Relaxed surfaces of K2C5O6H8 (C2/c)

Miller indices refer to the conventional cell with roughly a = 13.0 Å, b = 8.8 Å, c = 7.6 Å, beta = 96.0°. A slab's termination, or an adsorbate's site, needn't be the most stable one. Unless it was free, the lattice is the bulk crystal's, which may come from another functional.

A (11-1) slab (20 C, 32 H, 8 K and 24 O atoms), relaxed in r2SCAN+rVV10 with the first 29 atoms held:
84
Lattice="7.8517 0 0 2.4659 10.4471 0 0 0 26.2725" pbc="T T F"
H 7.883 4.075 11.271
C 7.994 1.976 11.592
H 1.233 1.944 11.657
O 3.411 7.974 11.663
H 6.423 3.376 11.93
O 6.711 7.794 11.924
C 7.515 3.345 11.996
H 7.626 1.246 12.316
C 3.457 7.141 12.615
H 5.424 7.181 12.606
H 7.733 5.844 13.031
K 8.968 9.239 13.032
O 5.132 1.321 13.099
K 3.868 3.957 13.092
O 4.654 6.734 13.092
O 2.452 6.635 13.174
O 2.91 1.23 13.315
H 1.2 3.736 13.442
C 7.958 3.741 13.382
C 4.083 0.859 13.612
H 6.336 5.084 13.754
C 7.428 5.099 13.771
H 1.611 0.627 13.986
H 7.631 2.989 14.108
O 0.73 0.291 14.357
O 6.732 10.35 14.549
H 7.682 7.652 14.798
H 5.85 10.014 14.92
C 7.886 5.542 15.135
H 9.792 9.105 6.71
H 3.578 9.324 7.546
C 2.505 9.485 7.552
O 6.785 7.719 8.529
H 8.666 10.205 8.546
C 9.75 10.103 8.561
O 4.68 7.066 8.737
C 5.966 6.884 8.891
H 4.073 6.282 9.072
H 7.935 2.329 9.474
O 3.037 5.394 9.514
O 6.384 5.758 9.474
H 1.203 0.122 9.638
C 0.121 0.183 9.78
K 8.985 7.146 9.801
H 5.635 5.166 9.853
H 6.459 1.668 10.13
C 7.549 1.593 10.186
K 3.826 1.463 10.329
C 3.383 4.459 10.312
O 4.646 4.224 10.55
H 2.366 9.957 10.617
O 2.518 3.737 10.913
O 7.635 9.561 10.914
O 5.443 9.399 10.953
H 4.696 8.774 11.191
C 6.643 8.885 11.262
H 8.98 5.549 15.146
C 3.344 9.774 15.264
K 6.31 1.414 15.516
K 3.614 6.697 15.459
H 6.282 6.925 15.518
C 7.377 6.914 15.55
O 4.495 9.381 15.625
O 2.27 9.309 15.751
H 7.585 4.796 15.887
O 5.043 4.135 15.986
O 2.928 4.321 16.588
C 4.096 3.66 16.653
H 7.682 9.455 16.748
C 7.844 7.316 16.945
H 8.941 7.319 16.963
H 2.242 3.91 17.21
O 4.198 2.642 17.414
H 6.236 8.705 17.378
C 7.329 8.669 17.414
H 7.542 6.537 17.662
H 2.936 1.886 17.848
O 2.109 1.323 18.053
C 1.012 2.097 18.118
O 1.152 3.355 18.124
K 3.305 9.485 18.109
O 7.756 1.499 18.177
K 6.475 3.853 18.23
H 7.647 8.907 18.434

A (11-1) slab (20 C, 32 H, 8 K and 24 O atoms), relaxed in r2SCAN+rVV10 with the first 29 atoms held:
84
Lattice="7.8517 0 0 2.4659 10.4471 0 0 0 26.2725" pbc="T T F"
H 7.883 4.075 11.271
C 7.994 1.976 11.592
H 1.233 1.944 11.657
O 3.411 7.974 11.663
H 6.423 3.376 11.93
O 6.711 7.794 11.924
C 7.515 3.345 11.996
H 7.626 1.246 12.316
C 3.457 7.141 12.615
H 5.424 7.181 12.606
H 7.733 5.844 13.031
K 8.968 9.239 13.032
O 5.132 1.321 13.099
K 3.868 3.957 13.092
O 4.654 6.734 13.092
O 2.452 6.635 13.174
O 2.91 1.23 13.315
H 1.2 3.736 13.442
C 7.958 3.741 13.382
C 4.083 0.859 13.612
H 6.336 5.084 13.754
C 7.428 5.099 13.771
H 1.611 0.627 13.986
H 7.631 2.989 14.108
O 0.73 0.291 14.357
O 6.732 10.35 14.549
H 7.682 7.652 14.798
H 5.85 10.014 14.92
C 7.886 5.542 15.135
H 9.786 9.086 6.721
H 3.573 9.301 7.554
C 2.502 9.468 7.561
O 6.793 7.706 8.519
C 9.75 10.096 8.566
H 8.666 10.2 8.552
O 4.687 7.056 8.716
C 5.972 6.873 8.88
H 4.077 6.278 9.054
H 7.931 2.329 9.474
O 3.037 5.391 9.504
O 6.387 5.751 9.471
H 1.207 0.13 9.63
C 0.126 0.184 9.779
H 5.636 5.159 9.846
K 8.985 7.145 9.812
H 6.458 1.663 10.132
C 7.549 1.592 10.186
K 3.828 1.456 10.338
C 3.383 4.455 10.301
O 4.644 4.217 10.538
H 2.38 9.959 10.619
O 2.517 3.737 10.903
O 5.444 9.393 10.942
O 7.636 9.558 10.909
H 4.696 8.772 11.186
C 6.644 8.882 11.258
H 8.98 5.552 15.145
C 3.345 9.769 15.26
K 6.315 1.409 15.52
K 3.613 6.685 15.462
H 6.28 6.924 15.512
C 7.375 6.913 15.549
O 4.497 9.376 15.618
O 2.272 9.3 15.744
H 7.587 4.797 15.887
O 5.066 4.103 15.969
O 2.915 4.238 16.438
C 4.095 3.618 16.594
H 7.709 9.455 16.753
C 7.836 7.313 16.946
H 8.933 7.302 16.974
H 2.213 3.844 17.054
O 4.183 2.621 17.384
H 6.242 8.724 17.358
C 7.333 8.672 17.411
H 7.519 6.537 17.661
H 2.919 1.868 17.81
O 2.095 1.305 18.03
O 1.118 3.329 17.986
C 0.991 2.071 18.056
K 3.301 9.46 18.111
O 7.741 1.469 18.158
K 6.449 3.824 18.238
H 7.639 8.902 18.437

A (100) slab (30 C, 48 H, 12 K and 36 O atoms), relaxed in r2SCAN+rVV10 with the first 32 atoms held:
126
Lattice="7.5256 0 0 0 9.0285 0 0 0 35.4112" pbc="T T F"
O 7.336 1.077 15.143
O 3.573 7.952 15.143
O 3.675 1.183 15.209
O 7.438 7.845 15.209
C 7.419 0.017 15.829
C 3.656 9.012 15.829
K 1.731 2.308 17.023
K 5.494 6.72 17.023
O 3.72 0.022 17.084
O 3.603 4.492 17.103
O 7.365 4.536 17.103
O 7.482 9.007 17.084
K 5.591 2.206 17.164
K 1.828 6.822 17.164
C 3.666 4.531 18.357
C 7.429 4.497 18.357
O 3.647 3.331 18.977
O 7.512 3.438 19.043
O 3.749 5.591 19.043
O 7.41 5.698 18.977
H 4.39 1.037 19.397
H 1.892 1.106 19.435
H 5.654 7.922 19.435
H 0.627 7.992 19.397
H 6.888 1.091 19.464
H 3.126 7.937 19.464
H 3.695 3.428 19.985
H 7.458 5.6 19.985
C 1.881 0.439 20.304
C 4.396 0.407 20.29
C 0.633 8.621 20.29
C 5.644 8.589 20.304
H 6.507 3.867 7.875
H 2.744 5.161 7.875
O 6.861 3.518 8.703
O 3.098 5.511 8.703
O 3.369 3.282 8.942
O 7.132 5.747 8.942
C 3.511 4.409 9.452
C 7.274 4.62 9.452
K 1.654 2.079 10.612
O 0.211 4.318 10.574
O 3.974 4.711 10.574
K 5.417 6.95 10.612
O 7.246 0.053 10.683
K 5.337 2.233 10.656
K 1.574 6.796 10.656
O 3.483 8.975 10.683
C 7.267 0.001 11.942
C 3.505 9.027 11.942
O 3.557 1.066 12.617
O 7.232 1.193 12.569
O 3.469 7.835 12.569
O 7.32 7.962 12.617
H 2.981 3.491 12.935
H 6.744 5.537 12.935
H 0.526 3.464 12.965
H 4.289 5.564 12.965
H 5.499 3.355 13.068
H 1.737 5.673 13.068
H 7.267 1.09 13.579
H 3.505 7.938 13.579
C 2.996 4.113 13.836
C 6.759 4.916 13.836
C 0.501 4.102 13.852
C 5.508 4.076 13.893
C 4.264 4.927 13.852
C 1.745 4.953 13.893
H 3.628 1.085 14.202
H 7.391 7.943 14.202
H 0.484 3.428 14.714
H 3.006 3.42 14.682
H 4.247 5.601 14.714
H 6.769 5.608 14.682
H 5.512 3.464 14.802
H 1.749 5.564 14.802
C 6.892 0.407 20.317
C 3.13 8.622 20.317
H 0.064 3.432 20.608
H 3.827 5.596 20.608
H 4.4 1.089 21.145
H 0.637 7.939 21.145
H 6.902 1.035 21.211
H 1.869 1.102 21.176
H 5.632 7.926 21.176
H 3.139 7.993 21.211
O 0.095 3.332 21.619
O 3.764 3.438 21.568
O 0.002 5.59 21.568
O 3.858 5.697 21.619
C 0.059 4.525 22.245
C 3.822 4.504 22.245
K 5.67 2.235 23.376
K 1.907 6.793 23.376
O 0.609 0.211 23.501
O 0.084 4.476 23.504
O 3.847 4.552 23.504
O 4.371 8.817 23.501
K 1.979 2.49 23.671
K 5.742 6.538 23.671
C 3.905 0.056 24.629
C 0.143 8.972 24.629
O 3.759 1.165 25.176
O 7.522 7.863 25.176
O 7.26 1.073 25.342
O 3.497 7.955 25.342
H 5.758 3.468 26.114
H 1.996 5.561 26.114
H 6.913 0.765 26.189
H 0.722 3.427 26.172
H 3.274 3.409 26.198
H 4.484 5.602 26.172
H 7.037 5.62 26.198
H 3.15 8.264 26.189
C 0.743 4.093 27.042
C 5.76 4.095 27.015
C 1.997 4.933 27.015
C 4.506 4.936 27.042
C 3.252 4.095 27.05
C 7.015 4.934 27.05
H 0.759 3.438 27.923
H 5.754 3.4 27.864
H 3.242 3.458 27.943
H 1.991 5.629 27.864
H 4.521 5.59 27.923
H 7.005 5.571 27.943

A (11-1) slab (20 C, 32 H, 8 K and 24 O atoms), relaxed in r2SCAN+rVV10 with the first 36 atoms held:
84
Lattice="7.8517 0 0 2.4659 10.4471 0 0 0 27.1314" pbc="T T F"
H 2.435 6.372 11.429
C 3.652 1.82 11.727
H 5.619 1.86 11.719
H 7.928 0.523 12.143
K 1.311 3.918 12.144
O 4.849 1.414 12.205
O 7.793 6.447 12.211
K 6.529 9.084 12.204
O 2.647 1.315 12.286
O 5.571 6.356 12.428
C 2.767 8.868 12.495
H 3.861 8.862 12.554
C 6.744 5.986 12.725
H 8.996 10.21 12.867
C 10.089 10.225 12.883
H 4.272 5.754 13.099
H 2.44 8.115 13.221
O 3.39 5.418 13.47
O 6.927 5.029 13.661
H 7.877 2.332 13.91
H 6.045 4.693 14.033
C 0.229 0.222 14.248
H 1.321 0.237 14.265
C 3.574 4.461 14.406
H 6.457 1.585 14.577
C 7.551 1.579 14.637
O 4.747 4.091 14.704
O 7.671 9.132 14.845
K 3.789 1.363 14.927
O 2.524 4 14.92
O 5.469 9.034 14.927
K 9.006 6.529 14.987
H 2.39 9.924 14.988
H 4.699 8.587 15.413
C 6.666 8.627 15.404
H 7.883 4.075 15.702
H 3.238 5.38 7.693
H 4.433 0.342 7.942
O 3.569 0.242 8.357
H 2.59 7.572 8.601
C 3.047 5.509 8.751
O 7.226 8.988 9.246
C 6.142 9.604 9.221
H 9.157 6.603 9.265
C 2.409 6.721 9.268
H 3.194 4.652 9.394
K 6.367 6.458 9.694
K 1.381 1.353 9.769
O 5.669 3.859 9.786
O 7.874 4.016 9.769
O 5.11 9.389 9.896
H 4.915 3.339 10.206
C 6.868 3.407 10.198
H 2.673 9.2 10.377
C 2.813 7.094 10.698
O 3.604 2.673 10.792
H 3.901 7.081 10.787
O 6.913 2.416 10.996
H 9.073 8.48 11.041
C 2.313 8.464 11.103
C 8.005 1.983 16.029
H 1.245 1.967 16.09
O 3.405 8.031 16.135
H 6.417 3.367 16.345
O 6.714 7.774 16.339
C 7.504 3.353 16.433
H 7.645 1.247 16.755
C 3.449 7.041 16.933
H 5.403 7.108 16.925
O 5.208 1.058 17.236
O 4.649 6.589 17.346
K 3.95 3.99 17.438
O 2.444 6.431 17.363
K 8.937 9.094 17.363
H 7.124 5.795 17.737
C 4.176 0.844 17.91
O 3.092 1.46 17.885
C 7.908 3.726 17.863
H 1.16 3.844 17.866
C 7.271 4.938 18.381
H 7.728 2.875 18.53
O 6.749 10.205 18.775
H 5.884 10.106 19.189
H 7.08 5.067 19.438

A (023) slab (50 C, 80 H, 20 K and 60 O atoms), relaxed in r2SCAN+rVV10 with the first 84 atoms held:
210
Lattice="12.8485 0 0 6.186 15.4915 0 0 0 27.5846" pbc="T T F"
C 10.661 7.63 11.622
O 9.406 7.608 11.662
O 13.871 6.67 12.146
K 9.411 10.507 12.083
O 11.28 6.6 12.239
H 12.29 6.677 12.178
K 15.691 10.552 12.164
H 5.746 14.349 12.22
O 7.327 14.325 12.196
O 17.586 14.441 12.186
C 12.498 12.708 12.341
C 12.67 2.355 12.362
C 6.179 7.55 12.352
H 11.605 12.146 12.627
H 11.802 1.754 12.653
H 13.538 1.79 12.718
H 11.724 4.24 12.716
H 13.47 4.31 12.729
H 5.326 6.941 12.664
H 7.072 7.01 12.677
H 5.258 9.461 12.674
H 6.995 9.497 12.74
H 13.351 12.121 12.693
O 9.271 13.324 12.656
C 8.016 13.369 12.658
O 15.711 13.419 12.737
C 16.967 13.373 12.735
H 11.631 14.622 12.7
H 13.377 14.596 12.766
C 12.617 3.701 13.041
C 6.126 8.896 13.031
C 12.484 14.035 13.052
K 3.105 0.699 13.229
O 4.926 4.581 13.247
H 6.506 4.573 13.214
O 7.516 4.651 13.154
O 7.397 12.301 13.207
H 6.387 12.394 13.173
O 17.655 12.417 13.196
K 9.386 0.744 13.309
O 9.39 3.643 13.73
C 8.135 3.621 13.77
C 4.237 3.684 13.814
O 2.981 3.662 13.854
O 7.446 2.724 14.338
K 2.986 6.561 14.275
O 4.856 2.653 14.431
H 5.866 2.731 14.37
K 9.267 6.605 14.356
H 12.171 10.402 14.411
O 13.751 10.378 14.388
O 11.161 10.495 14.378
C 12.604 3.603 14.544
C 6.074 8.761 14.532
C 12.431 13.9 14.553
H 5.181 8.2 14.819
C 14.44 9.423 14.85
O 15.696 9.377 14.847
H 11.563 13.299 14.844
H 5.3 0.294 14.907
H 7.046 0.364 14.921
H 11.75 2.994 14.856
H 13.496 3.064 14.869
H 11.682 5.514 14.866
H 13.419 5.551 14.932
H 6.927 8.174 14.885
C 10.542 9.427 14.927
O 9.287 9.472 14.929
H 5.207 10.675 14.892
H 13.3 13.335 14.91
H 6.953 10.65 14.958
C 12.551 4.949 15.223
C 6.06 10.088 15.244
C 12.379 15.246 15.233
O 1.091 0.705 15.345
O 11.35 0.634 15.439
H 12.931 0.627 15.406
H 12.811 8.447 15.365
O 13.821 8.355 15.399
O 11.231 8.471 15.388
K 15.716 12.244 15.421
K 9.147 12.289 15.501
O 9.152 15.188 15.922
C 7.896 15.166 15.962
H 11.707 0.451 6.718
H 4.959 5.421 6.837
C 12.007 0.341 7.753
K 7.908 4.174 7.864
C 5.188 5.355 7.895
O 9.03 6.566 8.004
H 6.26 7.193 8.079
H 18.365 14.828 8.122
H 13.226 2.036 8.155
C 10.134 6.078 8.327
O 11.182 6.98 8.309
H 4.802 4.493 8.431
H 11.548 2.293 8.454
C 12.33 1.522 8.562
H 11.963 6.513 8.63
C 5.535 6.585 8.64
O 10.388 4.902 8.68
H 4.651 7.251 8.718
K 9.432 8.994 9.06
O 7.512 12.802 9.136
H 6.483 12.691 9.196
O 17.864 12.77 9.249
C 8.159 11.724 9.594
O 9.416 11.798 9.655
C 17.126 11.858 9.741
H 11.773 11.03 9.926
H 13.634 11.164 9.885
O 15.891 11.951 9.894
C 12.557 1.245 10.044
O 7.496 10.701 9.954
K 15.939 14.572 9.973
O 7.524 2.868 10.134
H 7.024 5.877 10.052
C 6.045 6.374 10.069
H 5.844 10.748 10.055
C 12.671 11.601 10.116
K 9.212 14.565 10.104
H 0.579 0.599 10.186
O 4.852 10.714 10.169
H 5.942 2.924 10.323
H 11.705 0.699 10.448
O 4.946 3.055 10.395
H 11.899 3.2 10.549
H 6.988 8.269 10.493
H 11.683 13.435 10.491
C 8.212 1.89 10.57
H 13.643 3.014 10.558
H 5.382 5.68 10.598
H 5.242 8.278 10.593
H 13.457 13.504 10.597
C 4.323 1.896 10.678
O 9.448 1.891 10.744
O 5.014 0.835 10.792
H 6.566 0.83 10.806
O 3.082 1.953 10.829
C 12.707 2.523 10.847
C 6.129 7.686 10.836
C 12.58 12.883 10.788
O 7.577 0.739 10.887
O 11.349 8.549 11.092
K 9.522 4.64 11.193
H 12.953 8.597 11.198
O 13.95 8.717 11.197
K 2.941 4.768 11.261
C 14.573 7.648 11.725
O 15.82 7.683 11.786
O 15.587 15.108 15.79
C 16.836 15.147 15.854
K 9.39 2.509 16.35
K 3.055 2.477 16.441
O 17.457 14.076 16.378
H 18.452 14.204 16.396
O 7.213 14.258 16.514
O 4.785 6.454 16.577
C 12.482 4.783 16.738
O 9.25 5.294 16.729
H 5.797 6.398 16.708
O 7.33 6.426 16.814
C 5.974 9.924 16.792
C 12.398 15.15 16.785
O 2.914 5.337 16.92
C 8.02 5.365 16.947
H 13.247 4.053 17.039
H 11.515 4.345 17.008
H 5.106 9.287 16.981
H 13.407 14.781 17.028
H 6.528 1.822 17.144
C 4.163 5.363 17.066
H 6.877 9.387 17.101
H 11.696 14.381 17.11
O 7.41 4.228 17.335
H 13.679 6.431 17.279
H 11.975 6.816 17.259
C 5.941 0.948 17.406
O 13.659 12.11 17.418
H 6.422 4.376 17.465
C 12.697 6.047 17.549
K 9.331 8.234 17.478
C 5.858 11.197 17.486
O 4.835 4.459 17.646
K 15.45 8.253 17.605
H 12.67 12.082 17.556
O 15.469 10.867 17.678
H 4.887 11.607 17.73
H 6.748 11.769 17.71
O 11.014 12.174 17.697
C 14.233 10.96 17.839
O 9.093 11.059 17.928
C 10.345 11.137 18.013
H 5.11 1.108 18.084
O 13.497 10.047 18.328
O 10.992 10.043 18.437
H 12.02 10.145 18.391
K 9.184 14.102 18.486
O 2.633 1.448 18.818
C 12.649 5.792 19.063
H 12.876 4.733 19.264
H 11.592 5.869 19.392
K 2.675 4.323 19.479
H 13.51 7.749 19.63
C 1.792 1.409 19.751
C 13.525 6.686 19.864
O 1.478 0.115 20.165
O 1.232 2.344 20.342
H 0.821 0.217 20.863
H 13.66 6.459 20.919

A (023) slab (50 C, 80 H, 20 K and 60 O atoms), relaxed in r2SCAN+rVV10 with the first 84 atoms held:
210
Lattice="12.8485 0 0 6.186 15.4915 0 0 0 27.5846" pbc="T T F"
C 10.661 7.63 11.622
O 9.406 7.608 11.662
O 13.871 6.67 12.146
K 9.411 10.507 12.083
O 11.28 6.6 12.239
H 12.29 6.677 12.178
K 15.691 10.552 12.164
H 5.746 14.349 12.22
O 7.327 14.325 12.196
O 17.586 14.441 12.186
C 12.498 12.708 12.341
C 12.67 2.355 12.362
C 6.179 7.55 12.352
H 11.605 12.146 12.627
H 11.802 1.754 12.653
H 13.538 1.79 12.718
H 11.724 4.24 12.716
H 13.47 4.31 12.729
H 5.326 6.941 12.664
H 7.072 7.01 12.677
H 5.258 9.461 12.674
H 6.995 9.497 12.74
H 13.351 12.121 12.693
O 9.271 13.324 12.656
C 8.016 13.369 12.658
O 15.711 13.419 12.737
C 16.967 13.373 12.735
H 11.631 14.622 12.7
H 13.377 14.596 12.766
C 12.617 3.701 13.041
C 6.126 8.896 13.031
C 12.484 14.035 13.052
K 3.105 0.699 13.229
O 4.926 4.581 13.247
H 6.506 4.573 13.214
O 7.516 4.651 13.154
O 7.397 12.301 13.207
H 6.387 12.394 13.173
O 17.655 12.417 13.196
K 9.386 0.744 13.309
O 9.39 3.643 13.73
C 8.135 3.621 13.77
C 4.237 3.684 13.814
O 2.981 3.662 13.854
O 7.446 2.724 14.338
K 2.986 6.561 14.275
O 4.856 2.653 14.431
H 5.866 2.731 14.37
K 9.267 6.605 14.356
H 12.171 10.402 14.411
O 13.751 10.378 14.388
O 11.161 10.495 14.378
C 12.604 3.603 14.544
C 6.074 8.761 14.532
C 12.431 13.9 14.553
H 5.181 8.2 14.819
C 14.44 9.423 14.85
O 15.696 9.377 14.847
H 11.563 13.299 14.844
H 5.3 0.294 14.907
H 7.046 0.364 14.921
H 11.75 2.994 14.856
H 13.496 3.064 14.869
H 11.682 5.514 14.866
H 13.419 5.551 14.932
H 6.927 8.174 14.885
C 10.542 9.427 14.927
O 9.287 9.472 14.929
H 5.207 10.675 14.892
H 13.3 13.335 14.91
H 6.953 10.65 14.958
C 12.551 4.949 15.223
C 6.06 10.088 15.244
C 12.379 15.246 15.233
O 1.091 0.705 15.345
O 11.35 0.634 15.439
H 12.931 0.627 15.406
H 12.811 8.447 15.365
O 13.821 8.355 15.399
O 11.231 8.471 15.388
K 15.716 12.244 15.421
K 9.147 12.289 15.501
O 9.152 15.188 15.922
C 7.896 15.166 15.962
H 11.749 0.44 6.713
H 4.932 5.425 6.844
C 12.033 0.333 7.752
K 7.903 4.178 7.866
C 5.179 5.358 7.898
O 9.031 6.567 7.998
H 6.284 7.177 8.077
H 18.376 14.821 8.129
H 13.24 2.034 8.158
C 10.133 6.076 8.325
O 11.183 6.977 8.31
H 11.56 2.283 8.448
H 4.805 4.495 8.439
C 12.345 1.516 8.562
H 11.962 6.509 8.634
C 5.546 6.585 8.637
O 10.384 4.901 8.678
H 4.673 7.267 8.703
K 9.434 8.992 9.061
O 7.515 12.8 9.136
H 6.487 12.69 9.196
O 17.867 12.771 9.25
C 8.162 11.722 9.593
O 9.42 11.795 9.652
C 17.129 11.857 9.739
H 13.646 11.181 9.833
H 11.787 11.021 9.903
O 15.893 11.95 9.89
C 12.564 1.242 10.045
O 7.499 10.699 9.953
K 15.939 14.57 9.978
O 7.526 2.87 10.134
H 7.018 5.87 10.063
C 6.042 6.374 10.07
H 5.847 10.747 10.054
C 12.682 11.595 10.099
K 9.218 14.561 10.107
H 0.588 0.599 10.194
O 4.854 10.713 10.167
H 5.944 2.925 10.325
H 11.712 0.694 10.445
O 4.948 3.056 10.398
H 11.896 3.195 10.547
H 6.989 8.267 10.492
H 11.687 13.419 10.487
C 8.214 1.889 10.566
H 13.641 3.017 10.558
H 5.37 5.686 10.595
H 5.243 8.279 10.593
H 13.458 13.495 10.599
C 4.325 1.896 10.674
O 9.45 1.89 10.739
O 5.016 0.834 10.781
H 6.568 0.829 10.798
O 3.084 1.951 10.826
C 12.708 2.522 10.847
C 6.128 7.686 10.836
C 12.584 12.87 10.794
O 7.579 0.737 10.878
O 11.349 8.549 11.092
K 9.527 4.636 11.196
H 12.953 8.596 11.197
O 13.95 8.716 11.196
K 2.936 4.763 11.265
C 14.573 7.647 11.725
O 15.82 7.683 11.786
O 15.587 15.105 15.789
C 16.837 15.146 15.854
K 9.321 2.476 16.382
O 17.459 14.075 16.378
H 18.453 14.204 16.396
K 3.097 2.447 16.471
O 7.214 14.257 16.513
O 4.773 6.462 16.593
C 12.474 4.782 16.737
O 9.235 5.303 16.733
H 5.786 6.408 16.727
H 6.242 1.913 16.842
O 7.318 6.442 16.831
C 5.972 9.925 16.791
C 12.402 15.182 16.755
O 2.9 5.347 16.931
H 13.243 4.059 17.044
H 11.509 4.336 16.998
C 8.007 5.379 16.961
H 5.105 9.287 16.981
C 4.149 5.373 17.082
H 6.875 9.389 17.102
H 11.648 14.472 17.125
H 13.352 14.698 17.057
H 11.951 6.815 17.239
H 13.656 6.438 17.294
C 6.084 0.997 17.401
O 7.396 4.246 17.357
O 13.655 12.12 17.432
H 6.41 4.395 17.493
C 12.67 6.051 17.547
K 9.326 8.249 17.478
C 5.855 11.198 17.485
K 15.444 8.259 17.602
H 12.666 12.097 17.575
O 4.818 4.469 17.666
O 15.462 10.872 17.681
H 4.882 11.605 17.733
H 6.743 11.775 17.704
O 11.013 12.203 17.726
C 14.227 10.967 17.847
O 9.089 11.085 17.933
C 10.342 11.163 18.025
O 13.492 10.055 18.336
O 10.985 10.062 18.438
H 12.013 10.16 18.397
H 5.879 1.091 18.46
K 9.152 14.13 18.496
O 2.547 1.464 18.828
C 12.594 5.803 19.061
H 12.806 4.744 19.274
H 11.532 5.89 19.371
K 2.601 4.302 19.461
H 13.473 7.753 19.627
C 1.683 1.416 19.739
C 13.46 6.694 19.872
O 1.353 0.119 20.128
O 1.113 2.347 20.328
H 0.677 0.214 20.809
H 13.59 6.468 20.928

A (11-2) slab (40 C, 64 H, 16 K and 48 O atoms), relaxed in r2SCAN+rVV10 with the first 72 atoms held:
168
Lattice="7.8517 0 0 2.335 16.701 0 0 0 28.8609" pbc="T T F"
O 2.641 6.451 11.982
O 7.76 14.833 11.998
O 5.538 15.067 12.021
O 8.291 6.558 12.052
H 2.653 11.077 12.101
C 1.636 7.135 12.3
H 7.522 7.154 12.335
H 2.401 14.108 12.3
C 6.71 15.46 12.287
H 4.239 15.886 12.398
H 9.084 11.934 12.618
C 2.326 11.993 12.605
O 3.357 16.34 12.61
O 6.234 7.987 12.72
K 6.416 12.334 12.726
K 1.499 3.943 12.808
O 1.682 8.289 12.814
C 5.59 4.284 12.929
H 6.684 4.342 12.916
O 6.894 16.638 12.924
H 3.677 0.391 13.136
C 1.206 0.816 13.247
H 5.515 2.168 13.233
C 6.28 9.142 13.234
H 8.246 9.122 13.198
H 5.263 5.2 13.433
O 2.378 1.209 13.513
O 8.008 1.443 13.536
O 7.476 9.718 13.482
O 5.274 9.826 13.552
H 4.055 3.004 13.706
C 5.146 3.076 13.717
C 2.856 12.022 14.017
H 3.949 12.034 13.998
K 3.977 7.356 14.427
H 2.704 9.923 14.351
K 9.13 15.516 14.434
H 2.551 12.949 14.51
C 2.399 10.85 14.844
H 9.158 10.838 14.863
C 5.626 3.094 15.144
H 6.717 3.166 15.155
O 2.764 4.728 15.325
O 8.394 4.962 15.348
O 7.832 13.046 15.309
H 5.509 0.971 15.428
O 5.631 13.154 15.379
H 5.257 4.003 15.627
C 1.714 5.355 15.614
C 6.827 13.73 15.627
H 7.095 5.78 15.725
H 4.861 13.75 15.662
H 4.088 1.829 15.945
C 5.182 1.887 15.932
O 6.213 6.234 15.937
O 3.573 14.583 16.047
K 1.42 2.228 16.053
K 6.69 10.538 16.135
O 6.873 14.885 16.141
H 4.023 10.938 16.243
O 1.898 6.532 16.251
C 2.929 10.879 16.256
H 1.016 6.986 16.463
H 5.585 15.717 16.526
C 6.397 7.412 16.574
H 2.854 8.764 16.561
C 3.619 15.737 16.561
O 7.569 7.805 16.84
H 2.602 11.795 16.76
O 4.815 16.314 16.809
O 5.347 8.039 16.863
O 2.614 16.421 16.879
H 5.741 5.285 7.034
H 3.29 15.13 7.546
H 2.942 13.307 7.683
C 6.023 5.511 8.06
K 6.544 2.332 8.244
H 6.716 6.338 8.183
C 3.045 14.274 8.162
H 4.575 4.251 9.001
O 5.48 16.442 8.979
O 7.696 16.423 8.975
H 2.373 0.366 9.134
C 4.314 0.387 9.125
C 5.065 5.226 9.149
H 4.231 5.957 9.09
O 2.588 7.87 9.085
O 8.229 8.202 9.07
C 1.578 8.598 9.208
O 1.049 1.281 9.369
O 4.297 1.631 9.408
H 7.062 9.089 9.455
K 1.301 5.681 9.588
O 1.809 9.884 9.553
K 6.538 13.893 9.581
C 2.849 14.422 9.598
O 6.192 9.553 9.734
H 8.804 10.395 9.669
H 9.968 15.232 9.772
H 3.068 2.369 9.904
O 7.522 11.361 9.937
H 2.963 12.299 9.901
C 1.109 2.375 10.008
C 6.366 10.842 10.041
H 3.762 14.859 10.053
H 9.229 12.966 10.216
O 2.301 2.944 10.259
C 2.446 13.155 10.343
O 7.958 3.01 10.427
O 5.352 11.474 10.445
H 6.728 5.107 10.525
C 5.656 5.301 10.57
H 5.537 6.306 10.98
H 5.205 3.274 11.076
K 3.97 9.017 11.073
K 6.664 0.625 11.254
C 5.046 4.27 11.506
H 3.963 4.418 11.533
C 2.793 13.203 11.821
H 3.881 13.281 11.908
H 1.374 9.591 16.953
C 2.461 9.668 17.04
H 6.808 1.753 17.328
C 5.726 1.901 17.355
K 4.107 5.546 17.606
H 5.567 2.897 17.785
K 9.136 13.855 17.788
H 7.57 16.566 17.881
C 5.115 0.87 18.291
H 4.044 1.064 18.336
O 2.814 3.161 18.434
O 7.754 11.398 18.416
C 2.809 9.717 18.517
O 0.619 3.227 18.602
H 3.877 9.906 18.645
H 1.493 8.013 18.808
C 6.741 12.03 18.819
C 1.811 3.796 18.853
O 5.584 11.511 18.924
H 7.704 3.801 18.957
H 2.292 10.573 18.96
H 3.139 7.64 19.089
O 6.915 13.319 19.127
H 4.303 12.477 19.192
K 1.619 0.49 19.273
C 2.406 8.45 19.263
K 6.568 8.979 19.28
O 3.446 12.988 19.308
H 6.044 13.782 19.406
O 6.475 4.54 19.453
O 1.871 4.89 19.492
C 5.707 0.944 19.712
C 6.457 5.784 19.736
H 8.398 5.805 19.727
C 3.677 14.274 19.653
H 6.541 0.214 19.77
O 4.877 14.67 19.791
O 2.667 15.002 19.776
H 6.197 1.919 19.86
O 5.41 6.449 19.886
O 7.627 6.43 19.882
K 4.228 3.839 20.617
C 2.21 8.598 20.699
H 6.39 16.534 20.678
C 4.749 0.66 20.801
H 2.313 9.565 21.178
H 1.964 7.742 21.315
H 5.03 0.886 21.826
